Relaxed crystal structures

Ga2SbSe2 (R-3m), relaxed in r2SCAN+D4:
{"group": "R-3m", "cell": {"a": 3.834, "c": 64.258}, "sites": [["Sb", "6c", 0, 0, 0.3201], ["Ga", "6c", 0, 0, 0.2478], ["Ga", "6c", 0, 0, 0.2099], ["Se", "6c", 0, 0, 0.0681], ["Se", "6c", 0, 0, 0.1408]]}

Ga8Sb3Se8 (P-3), relaxed in r2SCAN+D4:
{"group": "P-3", "cell": {"a": 7.446, "c": 21.798}, "sites": [["Sb", "6g", 0.335, 0.0028, 0.0354], ["Se", "6g", 0.169, 0.3333, 0.2044], ["Se", "2d", "2/3", "1/3", 0.2032], ["Ga", "6g", 0.3346, 0.1655, 0.2578], ["Ga", "2d", "1/3", "2/3", 0.2581], ["Ga", "6g", 0.3342, 0.1659, 0.3693], ["Ga", "2d", "1/3", "2/3", 0.3695], ["Se", "6g", 0.1675, 0.333, 0.4229], ["Se", "2d", "2/3", "1/3", 0.4235]]}

W7Sb4Se14 (P-3), relaxed in r2SCAN+D4:
{"group": "P-3", "cell": {"a": 8.683, "c": 18.71}, "sites": [["Sb", "6g", 0.1648, 0.3392, 0.0391], ["Sb", "2d", "2/3", "1/3", 0.046], ["Se", "6g", 0.1905, 0.2369, 0.2339], ["Se", "6g", 0.4756, 0.0947, 0.2331], ["Se", "2d", "1/3", "2/3", 0.233], ["W", "6g", 0.809, 0.7619, 0.3231], ["W", "6g", 0.5239, 0.9048, 0.3226], ["W", "2d", "2/3", "1/3", 0.3223], ["Se", "6g", 0.191, 0.2383, 0.4123], ["Se", "6g", 0.4768, 0.0954, 0.412], ["Se", "2d", "1/3", "2/3", 0.4119]]}

Si8Sb3As8 (P-3), relaxed in r2SCAN+D4:
{"group": "P-3", "cell": {"a": 7.29, "c": 21.417}, "sites": [["Sb", "6g", 0.335, 0.0029, 0.0368], ["As", "6g", 0.1688, 0.3333, 0.2091], ["As", "2d", "2/3", "1/3", 0.2083], ["Si", "6g", 0.334, 0.1652, 0.2595], ["Si", "2d", "1/3", "2/3", 0.2596], ["Si", "6g", 0.3338, 0.1657, 0.3692], ["Si", "2d", "1/3", "2/3", 0.3693], ["As", "6g", 0.1676, 0.3331, 0.4197], ["As", "2d", "2/3", "1/3", 0.42]]}

W8Sb3As3Se16 (P3), relaxed in r2SCAN+D4:
{"group": "P3", "cell": {"a": 6.61, "c": 18.733}, "sites": [["Sb", "3d", 0.3343, 0.0017, 0.0413], ["As", "3d", 0.6656, 0.9982, 0.9616], ["Se", "3d", 0.1679, 0.3333, 0.2424], ["Se", "1c", "2/3", "1/3", 0.2421], ["W", "3d", 0.3335, 0.1661, 0.3311], ["W", "1b", "1/3", "2/3", 0.3311], ["Se", "3d", 0.1672, 0.3333, 0.4199], ["Se", "1c", "2/3", "1/3", 0.4199], ["Se", "3d", 0.3333, 0.166, 0.5953], ["Se", "1b", "1/3", "2/3", 0.5953], ["W", "3d", 0.1675, 0.3336, 0.684], ["W", "1c", "2/3", "1/3", 0.684], ["Se", "3d", 0.3333, 0.1653, 0.7727], ["Se", "1b", "1/3", "2/3", 0.7731]]}

Si3SbAs2 (C2/m), relaxed in r2SCAN+D4:
{"group": "C2/m", "cell": {"a": 16.81, "b": 3.774, "c": 9.977, "beta": 108.01}, "sites": [["Si", "4i", 0.2303, 0.5, 0.7894], ["Si", "4i", 0.3705, 0, 0.0952], ["Si", "4i", 0.065, 0, 0.5876], ["Sb", "4i", 0.3371, 0, 0.8237], ["As", "4i", 0.1451, 0.5, 0.5501], ["As", "4i", 0.4596, 0.5, 0.1877]]}

Ge3SbAs2 (C2/m), relaxed in r2SCAN+rVV10:
{"group": "C2/m", "cell": {"a": 16.134, "b": 3.898, "c": 9.792, "beta": 101.61}, "sites": [["Ge", "4i", 0.2381, 0.5, 0.7826], ["Ge", "4i", 0.3743, 0, 0.0839], ["Ge", "4i", 0.0669, 0, 0.5874], ["Sb", "4i", 0.3486, 0, 0.8068], ["As", "4i", 0.1546, 0.5, 0.5448], ["As", "4i", 0.4649, 0.5, 0.1746]]}

Si3SbAs3 (C2/m), relaxed in r2SCAN+D4:
{"group": "C2/m", "cell": {"a": 15.416, "b": 3.722, "c": 13.17, "beta": 116.1}, "sites": [["Si", "4i", 0.3612, 0.5, 0.1459], ["Si", "4i", 0.3027, 0, 0.8985], ["Si", "4i", 0.3325, 0, 0.3498], ["As", "4i", 0.4296, 0.5, 0.3458], ["As", "4i", 0.4251, 0, 0.0873], ["As", "4i", 0.329, 0.5, 0.8014], ["Sb", "4i", 0.3263, 0, 0.5439]]}

W4SbAs2Se8 (P-1), relaxed in r2SCAN+D4:
{"group": "P-1", "cell": {"a": 6.585, "b": 6.589, "c": 18.666, "alpha": 90.31, "beta": 95.91, "gamma": 119.98}, "sites": [["Sb", "2i", 0.3314, 0.0116, 0.0409], ["As", "2i", 0.036, 0.3595, 0.0361], ["As", "2i", 0.678, 0.6538, 0.0387], ["Se", "2i", -0.0252, 0.3587, 0.2315], ["Se", "2i", 0.4759, 0.3595, 0.2311], ["Se", "2i", -0.0229, 0.8598, 0.2312], ["Se", "2i", 0.4763, 0.858, 0.2313], ["W", "2i", 0.3459, 0.0452, 0.3211], ["W", "2i", 0.8454, 0.0448, 0.3214], ["W", "2i", 0.3446, 0.5445, 0.3213], ["W", "2i", 0.8451, 0.5455, 0.3213], ["Se", "2i", 0.0472, 0.3975, 0.4113], ["Se", "2i", 0.5477, 0.3976, 0.4112], ["Se", "2i", 0.0486, 0.898, 0.4112], ["Se", "2i", 0.5478, 0.8972, 0.4112]]}
